Relaxed structures from a DFT study of the hcp Ru(0001) / Y-terminated CrB-type YSi(010) junction

They can include metastable forms and reference structures, such as a clean host or a free molecule. Learned potentials proposed many of the starting structures, and made any amorphous part.

One of the parted halves (80 Ru atoms), relaxed in r2SCAN with the first 32 atoms held:
80
Lattice="9.3795 0 0 -4.6815 10.6657 0 0 0 38" pbc="T T F"
Ru 1.56 0 6.5
Ru 6.25 0 6.5
Ru 3.906 1.333 6.5
Ru 8.596 1.333 6.5
Ru 1.562 2.667 6.5
Ru 6.252 2.667 6.5
Ru -0.781 4 6.5
Ru 3.908 4 6.5
Ru 1.564 5.333 6.5
Ru 6.254 5.333 6.5
Ru -0.779 6.666 6.5
Ru 3.91 6.666 6.5
Ru -3.123 7.999 6.5
Ru 1.566 7.999 6.5
Ru -0.777 9.333 6.5
Ru 3.912 9.333 6.5
Ru 0.003 0 8.638
Ru 4.693 0 8.638
Ru 2.349 1.333 8.638
Ru 7.039 1.333 8.638
Ru 0.005 2.666 8.638
Ru 4.695 2.666 8.638
Ru 2.351 3.999 8.638
Ru 7.041 3.999 8.638
Ru 0.007 5.333 8.638
Ru 4.697 5.333 8.638
Ru -2.337 6.666 8.638
Ru 2.353 6.666 8.638
Ru 0.009 7.999 8.638
Ru 4.699 7.999 8.638
Ru -2.335 9.332 8.638
Ru 2.355 9.332 8.638
Ru 1.559 0 10.777
Ru 6.248 0 10.777
Ru 3.905 1.333 10.777
Ru 8.594 1.333 10.777
Ru 1.561 2.666 10.777
Ru 6.251 2.666 10.777
Ru -0.783 3.999 10.777
Ru 3.907 3.999 10.777
Ru 1.563 5.333 10.777
Ru 6.253 5.333 10.777
Ru -0.781 6.666 10.777
Ru 3.909 6.666 10.777
Ru -3.125 7.999 10.777
Ru 1.565 7.999 10.777
Ru -0.779 9.332 10.777
Ru 3.911 9.332 10.777
Ru 0.002 -0.001 12.932
Ru 4.692 -0.001 12.932
Ru 2.348 1.332 12.932
Ru 7.038 1.332 12.932
Ru 0.004 2.666 12.932
Ru 4.694 2.666 12.932
Ru 2.35 3.999 12.932
Ru 7.04 3.999 12.932
Ru 0.006 5.332 12.933
Ru 4.697 5.332 12.932
Ru -2.338 6.665 12.932
Ru 2.352 6.665 12.932
Ru 0.008 7.999 12.932
Ru 4.698 7.999 12.933
Ru -2.335 9.332 12.932
Ru 2.354 9.332 12.932
Ru 1.554 -0.001 14.995
Ru 6.243 0 14.994
Ru 3.901 1.333 14.994
Ru 8.591 1.333 14.994
Ru 1.556 2.666 14.994
Ru 6.245 2.666 14.994
Ru -0.787 3.999 14.994
Ru 3.904 4 14.994
Ru 1.557 5.332 14.994
Ru 6.248 5.333 14.994
Ru -0.784 6.666 14.994
Ru 3.905 6.666 14.994
Ru -3.13 7.999 14.994
Ru 1.561 7.999 14.994
Ru -0.782 9.332 14.994
Ru 3.908 9.332 14.994

One of the parted halves (36 Si and 36 Y atoms), relaxed in r2SCAN with the first 36 atoms held:
72
Lattice="9.3795 0 0 -4.6815 10.6657 0 0 0 38" pbc="T T F"
Si 7.867 1.392 24.968
Si 3.961 3.169 24.968
Si 0.054 4.947 24.968
Si 5.527 6.724 24.968
Si 1.62 8.502 24.968
Si -2.287 10.28 24.968
Y 5.131 0.503 25.647
Y 1.224 2.28 25.647
Y 6.697 4.058 25.647
Y 2.79 5.836 25.647
Y -1.116 7.613 25.647
Y 4.356 9.391 25.647
Y 7.867 1.392 27.963
Y 3.961 3.169 27.963
Y 0.054 4.947 27.963
Y 5.527 6.724 27.963
Y 1.62 8.502 27.963
Y -2.287 10.28 27.963
Si 5.131 0.503 28.642
Si 1.224 2.28 28.642
Si 6.697 4.058 28.642
Si 2.79 5.836 28.642
Si -1.116 7.613 28.642
Si 4.356 9.391 28.642
Si 0.441 0.503 30.24
Si 5.914 2.28 30.24
Si 2.007 4.058 30.24
Si -1.899 5.836 30.24
Si 3.573 7.613 30.24
Si -0.333 9.391 30.24
Y 3.178 1.392 30.919
Y -0.729 3.169 30.919
Y 4.744 4.947 30.919
Y 0.837 6.724 30.919
Y -3.07 8.502 30.919
Y 2.403 10.28 30.919
Y 7.867 1.392 17.515
Y 3.96 3.169 17.515
Y 0.054 4.947 17.515
Y 5.526 6.724 17.515
Y 1.62 8.502 17.515
Y -2.287 10.28 17.515
Si 5.131 0.503 18.074
Si 1.224 2.281 18.074
Si 6.697 4.058 18.074
Si 2.79 5.836 18.074
Si -1.117 7.613 18.075
Si 4.356 9.391 18.074
Si 0.441 0.503 19.7
Si 5.914 2.28 19.7
Si 2.007 4.058 19.7
Si -1.9 5.836 19.7
Si 3.573 7.613 19.7
Si -0.334 9.391 19.7
Y 3.178 1.392 20.375
Y -0.729 3.169 20.375
Y 4.743 4.947 20.375
Y 0.837 6.724 20.375
Y -3.07 8.502 20.375
Y 2.403 10.279 20.375
Y 0.441 0.503 22.695
Y 5.914 2.28 22.695
Y 2.007 4.058 22.695
Y -1.9 5.836 22.695
Y 3.573 7.613 22.695
Y -0.334 9.391 22.695
Si 3.178 1.392 23.383
Si -0.729 3.169 23.383
Si 4.744 4.947 23.383
Si 0.837 6.724 23.383
Si -3.07 8.502 23.383
Si 2.403 10.28 23.383
